Relaxed structures from a DFT study of one Cr atom on free-standing monolayer 1H-MoSe2 with two neighbouring empty Se columns

They can include metastable forms and reference structures, such as a clean host or a free molecule. Learned potentials proposed many of the starting structures, and made any amorphous part.

A slab (CrMo27Se50), relaxed in r2SCAN+rVV10:
78
Lattice="14.8664 8.5831 0 -14.8664 8.5831 0 0 0 17" pbc="T T F"
Se 0.714 4.161 6.735
Se -2.449 4.343 6.708
Se 4.125 4.276 6.704
Se 2.493 7.106 6.745
Se -10.905 7.151 6.71
Se -7.496 7.177 6.744
Se -4.147 7.191 6.732
Se -0.817 7.171 6.74
Se -9.137 10.041 6.702
Se -2.456 10.045 6.735
Se 0.861 10.01 6.745
Se -5.779 10.057 6.734
Se 2.435 12.927 6.745
Se -5.777 4.288 6.769
Se 7.489 4.342 6.756
Se 5.857 7.174 6.764
Se 9.294 7.239 6.835
Se 4.156 10.014 6.758
Se 7.514 10.032 6.785
Se 10.94 10.037 6.819
Se -0.745 12.929 6.757
Se 5.75 12.884 6.764
Se -4.027 12.953 6.77
Se 2.123 1.303 6.933
Se -2.043 15.906 6.883
Mo 4.058 2.366 8.302
Mo 0.271 2.333 8.425
Mo -2.32 2.547 8.42
Mo 2.46 5.156 8.372
Mo 5.795 5.247 8.394
Mo -7.459 5.266 8.401
Mo -4.135 5.297 8.398
Mo -0.83 5.27 8.409
Mo -12.661 7.852 8.393
Mo -9.197 8.146 8.368
Mo -5.811 8.143 8.384
Mo -2.478 8.135 8.393
Mo 0.845 8.095 8.393
Mo 4.157 8.09 8.403
Mo 7.528 8.127 8.436
Mo -7.451 10.989 8.383
Mo -4.102 11.003 8.396
Mo -0.787 10.966 8.402
Mo 2.491 10.977 8.406
Mo 5.806 10.969 8.421
Mo 9.164 10.984 8.446
Mo -5.693 13.87 8.425
Mo -2.349 13.875 8.447
Mo 0.822 13.929 8.434
Mo 4.067 13.861 8.41
Mo 10.992 8.159 8.516
Mo -0.313 16.221 8.663
Se 0.77 4.142 10.042
Se 4.099 4.213 10.003
Se 7.463 4.312 10.042
Se 2.49 7.079 10.031
Se -7.509 7.205 10.024
Se -4.155 7.202 10.049
Se -9.185 10.04 9.996
Se -5.795 10.047 10.036
Se -5.785 4.34 10.056
Se -2.467 4.378 10.088
Se 5.825 7.148 10.056
Se -10.921 7.223 10.054
Se -0.816 7.181 10.057
Se 9.221 7.194 10.09
Se -2.461 10.033 10.055
Se 0.86 9.994 10.056
Se 4.142 10.003 10.063
Se 7.484 10.034 10.084
Se -4.059 12.892 10.066
Se -0.733 12.876 10.085
Se 2.44 12.934 10.083
Se 5.754 12.902 10.055
Se 10.916 10.093 10.16
Se 1.054 0.664 10.269
Cr -1.438 0.914 10.298
Se -2.215 15.68 10.298

A slab (CrMo27Se50), relaxed in r2SCAN+rVV10:
78
Lattice="14.8664 8.5831 0 -14.8664 8.5831 0 0 0 17" pbc="T T F"
Se -2.424 4.53 6.715
Se 0.772 4.13 6.847
Se -5.729 4.343 6.846
Se 4.109 4.29 6.795
Se 9.075 7.125 6.772
Se -10.82 7.199 6.789
Se -0.77 7.242 6.834
Se -4.12 7.262 6.838
Se -13.926 9.105 6.814
Se -9.118 10.017 6.801
Se 0.898 10.046 6.844
Se 4.188 10.018 6.841
Se -5.763 10.079 6.842
Se -2.422 10.084 6.843
Se -0.681 12.943 6.833
Se 2.536 12.922 6.802
Se 7.436 4.298 6.856
Se 2.497 7.11 6.86
Se -7.451 7.206 6.869
Se 5.808 7.167 6.851
Se 7.541 10.042 6.855
Se 10.988 10.041 6.91
Se -4.041 12.935 6.856
Se 5.815 12.895 6.857
Se -2.242 15.816 6.857
Mo 0.092 2.397 8.5
Mo 4.245 2.468 8.5
Mo -2.306 2.897 8.5
Mo 2.493 5.162 8.5
Mo -7.399 5.274 8.5
Mo -0.789 5.348 8.5
Mo 5.769 5.252 8.5
Mo 9.118 5.27 8.5
Mo -4.117 5.371 8.5
Mo -12.513 7.741 8.5
Mo 10.633 7.965 8.5
Mo 0.874 8.147 8.5
Mo 4.155 8.11 8.5
Mo 7.496 8.108 8.5
Mo -9.158 8.163 8.5
Mo -5.77 8.188 8.5
Mo -2.438 8.181 8.5
Cr 12.762 9.106 8.5
Mo -7.451 10.965 8.5
Mo -4.087 11.026 8.5
Mo -0.745 11.012 8.5
Mo 2.548 10.996 8.5
Mo 5.844 10.968 8.5
Mo 9.19 11.029 8.5
Mo -2.332 13.858 8.5
Mo 0.978 13.873 8.5
Mo 4.133 13.872 8.5
Mo -0.138 16.17 8.5
Se 7.436 4.299 10.144
Se 2.497 7.11 10.14
Se -7.451 7.206 10.131
Se 5.808 7.167 10.149
Se 7.541 10.042 10.145
Se 10.988 10.04 10.09
Se -4.041 12.935 10.144
Se 5.815 12.895 10.143
Se -2.242 15.816 10.143
Se 0.772 4.13 10.153
Se -5.729 4.342 10.154
Se 4.109 4.29 10.205
Se 9.075 7.125 10.228
Se -10.82 7.198 10.211
Se -0.77 7.242 10.166
Se -4.12 7.262 10.162
Se -13.926 9.105 10.186
Se -9.118 10.017 10.199
Se 0.898 10.046 10.156
Se 4.188 10.018 10.158
Se -5.763 10.079 10.158
Se -2.422 10.084 10.157
Se -0.681 12.943 10.167
Se 2.535 12.922 10.198
Se -2.424 4.53 10.285

A slab (CrMo27Se50), relaxed in r2SCAN+rVV10:
78
Lattice="14.8664 8.5831 0 -14.8664 8.5831 0 0 0 17" pbc="T T F"
Se 1.057 0.667 6.731
Cr -1.436 0.918 6.702
Se -2.212 15.684 6.702
Se 10.919 10.096 6.84
Se -5.781 4.343 6.943
Se -2.464 4.381 6.912
Se -10.919 7.227 6.946
Se -0.813 7.184 6.943
Se 5.828 7.151 6.943
Se 9.224 7.197 6.91
Se -2.459 10.036 6.944
Se 0.863 9.998 6.943
Se 4.146 10.007 6.937
Se 7.487 10.037 6.916
Se -4.056 12.895 6.934
Se -0.73 12.879 6.914
Se 2.443 12.937 6.917
Se 5.757 12.906 6.945
Se 0.773 4.145 6.958
Se 4.102 4.217 6.996
Se 7.466 4.316 6.958
Se 2.493 7.082 6.968
Se -7.506 7.208 6.975
Se -4.152 7.205 6.951
Se -9.182 10.043 7.004
Se -5.792 10.051 6.963
Mo -0.31 16.224 8.338
Mo 10.995 8.162 8.484
Mo 0.274 2.335 8.575
Mo -2.317 2.551 8.58
Mo 2.463 5.159 8.628
Mo 5.798 5.25 8.605
Mo -7.456 5.269 8.599
Mo -4.132 5.3 8.602
Mo -0.827 5.274 8.591
Mo -12.659 7.855 8.607
Mo -9.194 8.149 8.632
Mo -5.808 8.146 8.615
Mo -2.475 8.138 8.607
Mo 0.848 8.098 8.606
Mo 4.16 8.093 8.597
Mo 7.531 8.13 8.564
Mo -7.448 10.992 8.616
Mo -4.099 11.006 8.604
Mo -0.784 10.969 8.597
Mo 2.494 10.98 8.593
Mo 5.808 10.973 8.579
Mo 9.167 10.987 8.554
Mo -5.69 13.873 8.575
Mo -2.346 13.878 8.553
Mo 0.825 13.932 8.566
Mo 4.07 13.865 8.589
Mo 4.061 2.369 8.698
Se 2.126 1.306 10.067
Se -2.04 15.909 10.117
Se -5.774 4.291 10.231
Se 7.492 4.345 10.243
Se 5.86 7.177 10.236
Se 9.297 7.242 10.165
Se 4.159 10.018 10.242
Se 7.517 10.035 10.214
Se 10.943 10.041 10.18
Se -0.742 12.932 10.243
Se 5.753 12.888 10.235
Se -4.024 12.957 10.23
Se 0.717 4.164 10.265
Se -2.446 4.347 10.292
Se 4.127 4.279 10.295
Se 2.496 7.109 10.255
Se -10.903 7.154 10.289
Se -7.493 7.18 10.256
Se -4.144 7.194 10.267
Se -0.814 7.175 10.259
Se -9.134 10.044 10.298
Se -2.453 10.048 10.265
Se 0.864 10.013 10.254
Se -5.776 10.061 10.266
Se 2.438 12.93 10.255

A slab (CrMo27Se50, net moment 4 μB), relaxed in r2SCAN+rVV10:
78
Lattice="14.8664 8.5831 0 -14.8664 8.5831 0 0 0 17" pbc="T T F"
Se -13.96 9.047 6.624
Se 0.827 4.194 6.889
Se -5.809 4.315 6.91
Se -2.483 4.299 6.871
Se -4.155 7.206 6.935
Se -0.828 7.156 6.94
Se 4.107 10 6.948
Se 7.43 10.006 6.927
Se 10.782 10.007 6.853
Se 5.73 12.898 6.931
Se 2.399 12.953 6.935
Se -2.203 15.821 6.902
Se 4.086 4.194 7.013
Se 7.447 4.308 7.011
Se 2.486 7.079 6.987
Se 5.791 7.121 6.984
Se -7.501 7.211 6.959
Se 9.181 7.178 6.975
Se -10.911 7.252 6.968
Se 0.824 10.002 6.962
Se -5.795 10.07 6.983
Se -2.466 10.058 6.965
Se -4.055 12.939 6.996
Se -0.76 12.959 6.974
Se -9.211 10.06 7.057
Mo 1.31 2.175 8.332
Mo 9.111 10.973 8.549
Mo -0.321 16.379 8.473
Mo -2.541 2.426 8.553
Mo 2.453 5.147 8.642
Mo -0.87 5.216 8.561
Mo -7.466 5.265 8.575
Mo -4.146 5.267 8.553
Mo 9.14 5.28 8.64
Mo -12.665 7.922 8.625
Mo -9.173 8.128 8.64
Mo -5.806 8.139 8.61
Mo -2.48 8.123 8.601
Mo 0.825 8.078 8.612
Mo 4.129 8.093 8.623
Mo 7.476 8.118 8.606
Mo 10.899 8.189 8.578
Mo -4.101 11.012 8.635
Mo -0.8 10.995 8.623
Mo 2.461 10.985 8.601
Mo 5.769 10.973 8.582
Mo -2.364 13.936 8.63
Mo 4.054 13.867 8.581
Mo 0.822 13.993 8.61
Mo 5.773 5.228 8.665
Mo -7.442 10.988 8.667
Mo 4.026 2.376 8.772
Cr -0.467 1.61 9.986
Se 0.711 4.039 10.169
Se -5.792 4.301 10.209
Se -2.498 4.282 10.235
Se -0.837 7.115 10.244
Se -4.145 7.156 10.242
Se 9.207 7.223 10.24
Se 12.755 7.39 10.221
Se 7.458 10.042 10.23
Se 5.741 12.893 10.222
Se 7.468 4.323 10.305
Se -10.872 7.129 10.277
Se 2.463 7.099 10.271
Se -7.474 7.16 10.252
Se 5.812 7.174 10.279
Se -9.105 10.006 10.341
Se -5.762 10.036 10.29
Se -2.453 10.031 10.276
Se 0.838 10.004 10.263
Se 4.123 10.029 10.256
Se 10.811 10.047 10.251
Se 2.417 12.947 10.258
Se -4.043 12.953 10.283
Se -0.745 12.971 10.288
Se 4.111 4.276 10.364
Se -12.54 9.759 10.376

A slab (CrMo27Se50, net moment 2 μB), relaxed in r2SCAN+rVV10:
78
Lattice="14.8664 8.5831 0 -14.8664 8.5831 0 0 0 17" pbc="T T F"
Se -2.439 4.292 6.825
Se 0.718 4.253 6.793
Se -10.826 7.08 6.793
Se 12.532 7.235 6.761
Se 2.496 12.908 6.825
Se 1.922 1.111 6.856
Se 4.025 4.164 6.903
Se -5.761 4.292 6.861
Se 7.419 4.284 6.885
Se 2.462 7.104 6.876
Se 5.79 7.108 6.881
Se -7.484 7.164 6.876
Se -4.145 7.179 6.87
Se -0.845 7.2 6.859
Se 9.174 7.185 6.883
Se -9.249 9.988 6.903
Se -5.817 10.044 6.881
Se 0.836 10.032 6.861
Se 4.145 9.988 6.87
Se 7.498 9.991 6.864
Se -2.465 10.082 6.864
Se 10.932 10.074 6.882
Se 5.812 12.835 6.859
Se -4.059 12.936 6.882
Se -0.677 13.014 6.882
Mo 14.617 8.442 7.534
Mo 3.879 2.241 8.523
Mo -2.18 2.492 8.5
Mo 0.418 2.509 8.509
Mo -7.428 5.236 8.518
Mo -4.116 5.25 8.515
Mo 2.389 5.164 8.523
Mo 5.73 5.186 8.528
Mo -0.85 5.278 8.513
Mo 9.123 5.268 8.522
Mo -12.486 7.692 8.507
Mo -9.201 8.072 8.522
Mo -5.814 8.125 8.522
Mo 0.82 8.116 8.518
Mo 4.129 8.071 8.523
Mo 7.48 8.089 8.522
Mo -2.487 8.159 8.518
Mo 10.899 8.166 8.5
Mo 5.822 10.934 8.518
Mo -7.511 10.953 8.528
Mo -4.122 11.017 8.522
Mo -0.782 11.033 8.513
Mo 2.488 10.978 8.515
Mo 9.163 10.973 8.513
Mo 4.145 13.792 8.513
Mo -2.346 13.939 8.5
Mo 1.067 14.033 8.5
Cr 14.645 8.456 9.481
Se 4.019 4.162 10.15
Se 9.197 7.195 10.149
Se -9.254 9.983 10.149
Se 10.944 10.073 10.127
Se -4.038 12.951 10.149
Se -0.672 13.025 10.127
Se 1.845 1.066 10.172
Se 0.708 4.245 10.239
Se -5.757 4.289 10.17
Se -2.437 4.281 10.195
Se 7.426 4.288 10.169
Se -10.838 7.076 10.238
Se 2.458 7.106 10.167
Se 5.791 7.113 10.169
Se -7.485 7.159 10.167
Se -4.141 7.174 10.167
Se -0.846 7.196 10.174
Se 12.637 7.296 10.183
Se -5.811 10.043 10.169
Se 0.835 10.037 10.17
Se 4.142 9.994 10.167
Se 7.502 9.997 10.171
Se -2.459 10.083 10.171
Se 5.808 12.837 10.174
Se 2.488 12.916 10.194

A slab (CrMo27Se50), relaxed in r2SCAN+rVV10:
78
Lattice="14.8664 8.5831 0 -14.8664 8.5831 0 0 0 17" pbc="T T F"
Se 1.908 1.128 6.747
Se -2.461 4.234 6.846
Se 0.719 4.189 6.817
Se 4.047 4.202 6.836
Se 7.43 4.31 6.831
Se 2.448 7.115 6.829
Se 5.775 7.143 6.84
Se -4.146 7.165 6.843
Se -0.849 7.163 6.828
Se -5.804 10.049 6.835
Se 0.832 10.039 6.834
Se 4.129 10.011 6.848
Se -2.467 10.075 6.819
Se 2.495 12.907 6.814
Se -4.065 12.977 6.839
Se -0.737 13.036 6.787
Se -5.786 4.311 6.86
Se -10.839 7.164 6.867
Se -7.482 7.177 6.862
Se 9.149 7.223 6.863
Se 12.589 7.403 6.88
Se -9.2 9.993 6.857
Se 7.463 10.03 6.856
Se 10.856 10.083 6.891
Se 5.781 12.881 6.865
Mo 0.365 16.016 7.163
Mo 0.958 13.948 8.447
Mo 0.437 2.345 8.475
Mo 3.942 2.284 8.477
Mo -2.286 2.389 8.539
Mo -0.857 5.242 8.491
Mo 2.408 5.18 8.472
Mo 5.739 5.213 8.472
Mo -7.441 5.265 8.518
Mo -4.132 5.252 8.509
Mo 9.109 5.296 8.485
Mo -12.523 7.898 8.535
Mo -9.16 8.109 8.527
Mo -5.802 8.137 8.495
Mo -2.485 8.149 8.48
Mo 0.807 8.111 8.479
Mo 4.106 8.085 8.487
Mo 7.444 8.115 8.501
Mo -7.489 10.98 8.479
Mo -4.119 11.033 8.469
Mo -0.802 11.05 8.467
Mo 2.477 10.987 8.503
Mo 5.789 10.96 8.509
Mo 9.113 10.998 8.524
Mo 4.108 13.835 8.518
Mo -2.359 13.969 8.472
Mo 10.812 8.188 8.551
Cr 13.802 8.547 8.717
Se 2.121 1.303 10.088
Se 0.727 4.191 10.142
Se 4.05 4.207 10.104
Se 7.421 4.308 10.124
Se 2.44 7.106 10.129
Se 5.761 7.123 10.133
Se -4.133 7.188 10.146
Se -0.846 7.175 10.138
Se -9.209 10.036 10.129
Se 0.81 10.039 10.13
Se -5.797 10.068 10.125
Se -2.464 10.085 10.12
Se -4.054 12.958 10.104
Se -0.719 13.016 10.111
Se -5.78 4.32 10.175
Se -2.449 4.265 10.182
Se -10.817 7.108 10.239
Se -7.461 7.188 10.164
Se 9.112 7.188 10.158
Se 4.118 9.998 10.151
Se 7.449 10.015 10.168
Se 10.847 10.085 10.186
Se 2.487 12.921 10.199
Se 5.778 12.874 10.164
Se 12.497 7.264 10.253

A slab (CrMo27Se50), relaxed in r2SCAN+rVV10:
78
Lattice="14.8664 8.5831 0 -14.8664 8.5831 0 0 0 17" pbc="T T F"
Se 2.512 12.839 6.726
Se 0.717 4.191 6.836
Se -5.794 4.331 6.822
Se 4.072 4.255 6.83
Se 7.461 4.33 6.84
Se -2.491 4.355 6.773
Se 2.452 7.106 6.823
Se 5.806 7.134 6.819
Se -10.865 7.151 6.777
Se -7.482 7.193 6.807
Se -4.163 7.207 6.826
Se -0.853 7.157 6.845
Se -9.166 10.029 6.822
Se -2.487 10.047 6.84
Se 0.817 9.996 6.826
Se 4.142 9.968 6.795
Se 7.448 10.017 6.803
Se -5.794 10.074 6.834
Se 10.809 10.089 6.833
Se -0.791 12.896 6.834
Se 5.768 12.881 6.802
Se 2.195 1.343 6.859
Se 9.221 7.221 6.858
Se -4.041 12.972 6.871
Se -1.931 15.953 7.03
Mo -12.564 7.955 8.436
Mo 4.081 13.825 8.443
Mo 4.006 2.338 8.462
Mo 0.545 2.365 8.519
Mo -2.52 2.596 8.515
Mo -0.88 5.234 8.501
Mo 2.416 5.196 8.481
Mo 5.762 5.231 8.475
Mo -7.464 5.278 8.458
Mo -4.153 5.305 8.486
Mo 9.143 5.306 8.5
Mo -9.167 8.113 8.453
Mo -2.508 8.138 8.495
Mo 0.819 8.093 8.483
Mo 4.131 8.072 8.465
Mo 7.47 8.121 8.472
Mo -5.825 8.151 8.477
Mo 10.869 8.218 8.527
Mo 2.506 10.931 8.454
Mo -7.475 10.991 8.476
Mo -4.123 11.026 8.5
Mo -0.817 10.974 8.494
Mo 5.778 10.955 8.454
Mo 9.071 10.998 8.473
Mo 0.939 13.716 8.455
Mo -2.373 13.899 8.553
Cr 13.544 9.19 8.655
Mo -0.032 15.773 8.927
Se 2.224 1.296 10.092
Se 4.076 4.24 10.118
Se -5.82 4.333 10.121
Se 7.437 4.319 10.128
Se 2.467 7.113 10.129
Se 5.798 7.141 10.121
Se -10.887 7.151 10.112
Se -7.504 7.187 10.117
Se -4.18 7.206 10.145
Se -0.843 7.169 10.142
Se 9.161 7.228 10.136
Se -9.178 10.012 10.109
Se 0.848 10.005 10.127
Se 4.144 9.978 10.118
Se 7.428 10.027 10.126
Se -5.816 10.06 10.135
Se 5.754 12.885 10.097
Se 0.737 4.203 10.165
Se -2.506 4.376 10.228
Se -2.483 10.045 10.156
Se 10.755 10.125 10.168
Se 2.52 12.836 10.156
Se -4.078 12.94 10.164
Se -0.737 12.908 10.191
Se 12.579 7.321 10.274

A slab (CrMo27Se50), relaxed in r2SCAN+rVV10:
78
Lattice="14.8664 8.5831 0 -14.8664 8.5831 0 0 0 17" pbc="T T F"
Cr 0.452 16.057 6.639
Se -12.72 9.788 6.937
Se 0.748 4.144 6.956
Se -2.447 4.175 6.995
Se 4.077 4.203 6.986
Se -5.772 4.293 6.996
Se 7.449 4.299 6.99
Se -10.857 7.145 6.989
Se -4.126 7.145 6.989
Se -0.834 7.127 6.98
Se 2.463 7.107 6.976
Se 5.793 7.134 6.992
Se -7.468 7.162 6.991
Se 9.179 7.194 7.011
Se 12.693 7.401 7.014
Se -9.173 9.999 6.992
Se -5.783 10.038 6.992
Se 0.827 10.031 6.983
Se 4.129 10.013 6.989
Se 7.475 10.014 6.996
Se 10.875 10.042 7.01
Se -2.452 10.063 6.983
Se 2.446 12.947 6.992
Se 5.781 12.87 6.991
Se -4.036 12.965 7.009
Se -0.712 13.058 6.991
Mo 0.518 2.22 8.6
Mo -7.438 5.248 8.646
Mo -4.113 5.22 8.646
Mo -0.835 5.18 8.625
Mo 2.428 5.165 8.615
Mo 5.757 5.206 8.631
Mo 9.13 5.276 8.644
Mo -12.62 7.891 8.634
Mo -9.155 8.103 8.638
Mo -5.791 8.113 8.638
Mo -2.469 8.123 8.631
Mo 0.82 8.095 8.625
Mo 4.12 8.084 8.633
Mo 7.469 8.104 8.644
Mo -10.899 10.865 8.622
Mo -7.472 10.967 8.634
Mo -4.102 11.018 8.635
Mo -0.791 11.042 8.633
Mo 2.472 10.989 8.639
Mo 5.796 10.959 8.645
Mo 4.113 13.834 8.642
Mo 0.919 14.055 8.648
Mo -2.285 2.277 8.668
Mo 10.869 8.166 8.671
Mo 9.136 10.975 8.656
Mo -2.346 13.971 8.654
Mo 14.057 8.521 8.773
Se 2.104 1.219 10.279
Se 0.759 4.12 10.254
Se -2.429 4.198 10.3
Se 4.061 4.201 10.261
Se -5.772 4.301 10.304
Se 7.437 4.294 10.283
Se -0.828 7.124 10.274
Se 2.456 7.094 10.272
Se 5.781 7.126 10.281
Se -10.869 7.152 10.29
Se -7.469 7.17 10.291
Se -4.121 7.156 10.288
Se 9.156 7.184 10.292
Se -9.189 10.01 10.272
Se -5.784 10.04 10.278
Se 0.824 10.023 10.28
Se 4.123 10.004 10.29
Se 7.465 10.009 10.302
Se 10.87 10.046 10.318
Se -2.448 10.06 10.28
Se -4.042 12.947 10.279
Se 2.449 12.946 10.302
Se 5.777 12.872 10.299
Se -0.713 13.02 10.291
Se 12.608 7.313 10.361

A slab (CrMo27Se50, net moment 4 μB), relaxed in r2SCAN+rVV10:
78
Lattice="14.8664 8.5831 0 -14.8664 8.5831 0 0 0 17" pbc="T T F"
Se 0.836 0.572 6.483
Se -5.736 4.335 6.531
Se 4.175 4.348 6.463
Se 7.499 4.336 6.54
Se -2.396 4.353 6.484
Se -4.099 7.197 6.526
Se -0.767 7.161 6.53
Se 5.869 7.207 6.53
Se 9.238 7.225 6.547
Se -10.921 7.259 6.504
Se -9.066 10.047 6.473
Se -2.406 10.039 6.529
Se 0.892 10.014 6.532
Se 4.184 10.034 6.525
Se -5.727 10.055 6.525
Se 7.528 10.068 6.528
Se 10.967 10.082 6.545
Se -4.025 12.926 6.532
Se -0.728 12.917 6.479
Se 2.506 12.925 6.487
Se 5.792 12.928 6.534
Se -2.221 15.809 6.496
Se 0.824 4.094 6.563
Se 2.526 7.115 6.551
Se -7.473 7.219 6.558
Mo 0.878 13.895 8.131
Mo 0.112 2.327 8.205
Mo 4.337 2.543 8.174
Mo -2.224 2.575 8.188
Mo 2.553 5.167 8.186
Mo -7.416 5.283 8.18
Mo -4.095 5.299 8.185
Mo -0.773 5.259 8.194
Mo 5.824 5.298 8.179
Mo -12.722 7.723 8.172
Mo -2.426 8.131 8.188
Mo 0.876 8.108 8.188
Mo 4.192 8.128 8.185
Mo -9.189 8.206 8.18
Mo -5.754 8.158 8.182
Mo 7.541 8.162 8.181
Mo 10.956 8.164 8.18
Mo -7.397 10.975 8.178
Mo -4.056 11.007 8.181
Mo -0.745 10.995 8.182
Mo 2.53 10.993 8.181
Mo 5.832 11.003 8.181
Mo 9.192 11.015 8.182
Mo -5.679 13.879 8.178
Mo -2.322 13.884 8.173
Mo 4.1 13.903 8.175
Mo -0.405 16.313 8.164
Se 0.83 4.112 9.832
Se -5.74 4.335 9.833
Se 7.5 4.336 9.816
Se 2.53 7.115 9.821
Se -7.474 7.218 9.803
Se -4.103 7.197 9.843
Se -0.769 7.167 9.849
Se 5.872 7.203 9.834
Se 9.236 7.222 9.813
Se -2.41 10.045 9.839
Se 0.893 10.015 9.835
Se 4.187 10.037 9.84
Se -5.73 10.059 9.836
Se 7.527 10.068 9.834
Se 10.961 10.079 9.821
Se -4.024 12.93 9.822
Se 5.789 12.931 9.822
Se 0.851 0.55 9.944
Se 4.18 4.341 9.896
Se -2.403 4.352 9.892
Se -10.923 7.251 9.852
Se -9.069 10.05 9.88
Se -0.714 12.948 9.862
Se 2.489 12.958 9.85
Se -2.217 15.808 9.853
Cr 0.814 15.191 10.537

A slab (CrMo27Se50), relaxed in r2SCAN+rVV10:
78
Lattice="14.8664 8.5831 0 -14.8664 8.5831 0 0 0 17" pbc="T T F"
Se 0.748 0.574 6.748
Se -2.429 4.348 6.735
Se -9.022 9.998 6.698
Se -5.761 4.318 6.783
Se 4.153 4.326 6.771
Se 7.497 4.344 6.805
Se 2.518 7.093 6.833
Se -7.458 7.185 6.796
Se -4.101 7.192 6.77
Se -0.774 7.158 6.786
Se 5.856 7.177 6.817
Se 9.224 7.222 6.813
Se -10.956 7.303 6.801
Se -5.705 10.05 6.76
Se -2.397 10.047 6.774
Se 0.895 10.01 6.8
Se 4.17 10.025 6.803
Se 7.503 10.057 6.797
Se 10.94 10.064 6.802
Se -4.022 12.93 6.788
Se -0.701 12.942 6.775
Se 5.746 12.933 6.809
Se 2.461 12.965 6.785
Se -2.223 15.8 6.778
Se 0.805 4.098 6.864
Mo -7.428 5.272 8.436
Mo -4.122 5.294 8.432
Mo -0.821 5.26 8.449
Mo -5.753 8.15 8.424
Mo -2.433 8.136 8.433
Mo -9.138 8.165 8.433
Mo 10.941 8.156 8.447
Mo -7.348 10.98 8.422
Mo -4.049 11.001 8.428
Mo -0.747 10.993 8.443
Mo 9.174 11.004 8.442
Mo -10.448 11.078 8.434
Mo -5.679 13.877 8.442
Mo -2.334 13.872 8.444
Mo 0.035 2.291 8.489
Mo -2.282 2.571 8.451
Mo 2.509 5.177 8.5
Mo 5.823 5.266 8.468
Mo -12.754 7.82 8.483
Mo 0.873 8.096 8.457
Mo 4.178 8.11 8.467
Mo 7.526 8.155 8.455
Mo 2.518 11 8.455
Mo 5.815 10.999 8.451
Mo 4.061 13.929 8.454
Mo 0.863 13.955 8.454
Mo -0.413 16.302 8.465
Cr 2.457 2.3 9.929
Se -5.76 4.326 10.089
Se 2.513 7.128 10.117
Se -7.447 7.193 10.065
Se -4.111 7.197 10.087
Se -0.798 7.174 10.104
Se 5.866 7.187 10.113
Se 9.229 7.215 10.083
Se -10.904 7.293 10.116
Se -8.985 10.013 10.129
Se -5.707 10.047 10.086
Se -2.411 10.046 10.093
Se 0.884 10.018 10.103
Se 4.172 10.039 10.113
Se 7.511 10.066 10.103
Se 10.936 10.064 10.093
Se -7.342 12.898 10.083
Se -4.024 12.914 10.085
Se -0.709 12.936 10.119
Se 5.76 12.939 10.084
Se 2.463 12.965 10.124
Se -2.253 15.786 10.123
Se 0.754 4.181 10.155
Se 4.158 4.293 10.233
Se -2.457 4.358 10.15
Se 0.688 0.512 10.302

A slab (CrMo27Se50, net moment 2 μB), relaxed in r2SCAN+rVV10:
78
Lattice="14.8664 8.5831 0 -14.8664 8.5831 0 0 0 17" pbc="T T F"
Se -9.03 9.98 6.735
Se -0.791 12.883 6.742
Se 0.84 0.503 6.817
Se -5.757 4.276 6.788
Se -2.428 4.307 6.765
Se 7.475 4.32 6.805
Se -7.41 7.148 6.791
Se -0.772 7.131 6.801
Se 5.834 7.112 6.829
Se -4.094 7.156 6.775
Se 9.222 7.195 6.818
Se -10.822 7.324 6.793
Se -5.725 10.024 6.775
Se -2.418 10.009 6.776
Se 0.896 9.994 6.805
Se 4.156 9.999 6.811
Se 7.501 10.019 6.803
Se 10.969 10.03 6.812
Se -4.069 12.892 6.781
Se 5.747 12.912 6.812
Se 2.416 13.015 6.816
Se -2.198 15.758 6.792
Se 0.782 4.066 6.881
Se 4.107 4.144 6.881
Se 2.515 7.029 6.857
Mo -7.416 5.242 8.44
Mo -4.128 5.261 8.443
Mo -5.74 8.114 8.434
Mo -2.44 8.107 8.442
Mo -0.77 10.946 8.443
Mo -7.362 10.981 8.442
Mo -4.068 10.973 8.434
Mo 9.184 10.965 8.446
Mo -5.703 13.845 8.448
Mo -2.4 13.821 8.445
Mo 0.637 13.945 8.449
Mo 4.085 13.947 8.449
Mo 0.098 2.272 8.527
Mo -2.238 2.523 8.474
Mo 2.472 5.116 8.537
Mo -0.827 5.238 8.474
Mo 5.82 5.195 8.485
Mo -9.052 8.134 8.459
Mo 0.875 8.074 8.468
Mo 4.168 8.068 8.475
Mo 7.514 8.111 8.458
Mo 10.942 8.136 8.452
Mo -12.066 8.709 8.478
Mo -10.579 10.756 8.495
Mo 2.507 11.006 8.452
Mo 5.811 10.974 8.45
Mo -0.359 16.117 8.473
Se -5.761 4.28 10.096
Se -7.391 7.142 10.095
Se 2.511 7.094 10.132
Se 5.851 7.138 10.116
Se -4.103 7.162 10.1
Se -0.802 7.167 10.116
Se 9.227 7.19 10.084
Se -10.794 7.293 10.119
Se -5.713 10.021 10.094
Se -2.427 10.015 10.099
Se 0.886 10.014 10.103
Se 4.159 10.024 10.107
Se 7.505 10.03 10.098
Se 10.954 10.026 10.1
Se -7.35 12.882 10.107
Se -4.064 12.88 10.1
Se -0.796 12.879 10.147
Se 5.753 12.916 10.079
Se 2.414 13.018 10.083
Se -2.231 15.747 10.11
Cr 2.359 2.366 10.229
Se 0.699 4.183 10.228
Se 4.134 4.175 10.232
Se -2.471 4.321 10.157
Se -8.958 9.984 10.169
Se -13.977 8.928 10.265
